Relaxed crystal structures

Pd12Te (R-3), relaxed in PBEsol:
{"group": "R-3", "cell": {"a": 9.961, "c": 6.786}, "sites": [["Te", "3a", 0, 0, 0], ["Pd", "18f", 0.308, 0.0767, -0.0001], ["Pd", "18f", 0.0516, 0.1801, 0.335]]}
